Relaxed point defects in Ag3Si5As6 (I-43m)

Each is one defect in a periodic cell, named by the atoms that it adds and removes. Nearby atoms may have rearranged, and its site needn't be the most stable one. Unless it was free, the lattice is the bulk crystal's, which may come from another functional.

One Ag vacancy (Ag17As36Si30), relaxed in r2SCAN+rVV10:
83
Lattice="0 -10.4736 0 0 0 10.4736 -15.7104 15.7104 -15.7104" pbc="T T T"
As -14.337 9.025 -14.337
Ag -15.488 5.188 -13.761
Si -13.571 13.509 -13.509
As -14.337 6.61 -11.922
As -14.279 11.83 -11.83
Ag -10.511 2.002 -10.464
Si -13.091 5.237 -10.474
Ag -10.511 8.471 -10.483
Ag -12.491 10.474 -10.474
As -9.131 3.791 -9.106
As -11.851 6.684 -9.094
As -14.279 9.117 -9.117
As -14.337 14.337 -9.025
Ag -10.511 10.483 -8.471
Si -8.299 8.285 -8.285
Si -12.625 2.235 -8.239
Si -10.508 5.217 -7.821
Si -7.446 3.04 -7.433
Si -13.571 7.438 -7.438
Ag -15.488 5.285 -7.186
As -9.131 1.367 -6.683
As -11.851 9.094 -6.684
As -6.612 -1.449 -6.609
As -9.042 6.605 -6.605
As -14.337 11.922 -6.61
As -12.012 3.957 -6.516
Si -10.508 2.652 -5.257
Ag -15.488 7.186 -5.285
Ag -5.264 -3.242 -5.235
Si -7.87 0 -5.237
Ag -5.264 3.242 -5.238
Ag -7.262 5.237 -5.237
Si -10.508 7.821 -5.217
Si -13.091 10.474 -5.237
Ag -15.488 13.761 -5.188
As -12.012 6.516 -3.957
As -3.887 -1.452 -3.883
As -6.612 1.449 -3.865
As -9.042 3.868 -3.868
As -11.851 1.379 -3.79
As -9.131 9.106 -3.791
Ag -5.264 5.238 -3.242
Si -7.446 7.433 -3.04
Si -10.508 5.257 -2.652
Si -5.234 0.002 -2.613
Si -2.216 -2.183 -2.183
Si -8.299 2.188 -2.188
Si -12.625 8.239 -2.235
Ag -10.511 10.464 -2.002
As -3.887 -3.883 -1.452
As -6.694 -1.361 -1.361
As -11.851 3.79 -1.379
As -6.612 3.865 -1.449
As -9.131 6.683 -1.367
As -1.339 -6.704 -1.333
As -3.763 1.335 -1.335
Si -2.614 -5.237 0
Si -5.234 -2.613 0.002
Ag -8.507 0 0
Ag -1.84 0 0
Si -5.234 2.613 -0.002
Si -7.87 5.237 0
As -1.339 -3.769 1.333
As -3.763 -1.335 1.335
As -6.694 1.361 1.361
As -6.612 6.609 1.449
As -3.887 3.883 1.452
Si -2.216 2.183 2.183
Si -0.019 -5.241 2.614
Si -5.234 -0.002 2.613
Si -3.018 -3.02 3.02
Ag -5.264 5.235 3.242
As -1.339 -1.333 3.769
As -1.471 -6.604 3.869
As -3.887 1.452 3.883
Si -0.019 -7.859 5.232
Ag -3.261 -5.237 5.237
Si -0.019 -2.614 5.241
Si -2.614 0 5.237
As -1.471 -3.869 6.604
As -1.339 1.333 6.704
Si -3.018 -7.454 7.454
Si -0.019 -5.232 7.859
